Relaxed surfaces of In2As2ZnI2 (Pmn21)

Miller indices refer to the conventional cell with roughly a = 4.3 Å, b = 17.0 Å, c = 6.0 Å. A slab's termination, or an adsorbate's site, needn't be the most stable one. Unless it was free, the lattice is the bulk crystal's, which may come from another functional.

A (010) slab (4 As, 4 I, 4 In and 2 Zn atoms), relaxed in r2SCAN+rVV10:
14
Lattice="4.2886 0 0 0 6.0541 0 0 0 29.3547" pbc="T T F"
I 0 1.474 7.099
Zn 0 0.281 9.243
I 2.144 4.535 9.188
As 0 1.424 11.371
In 2.144 2.901 11.57
As 2.144 4.513 13.629
In 0 6.033 13.557
As 0 1.486 15.725
In 2.144 3.006 15.797
In 0 5.928 17.785
As 2.144 4.451 17.984
Zn 2.144 3.308 20.112
I 0 1.508 20.166
I 2.144 4.501 22.256
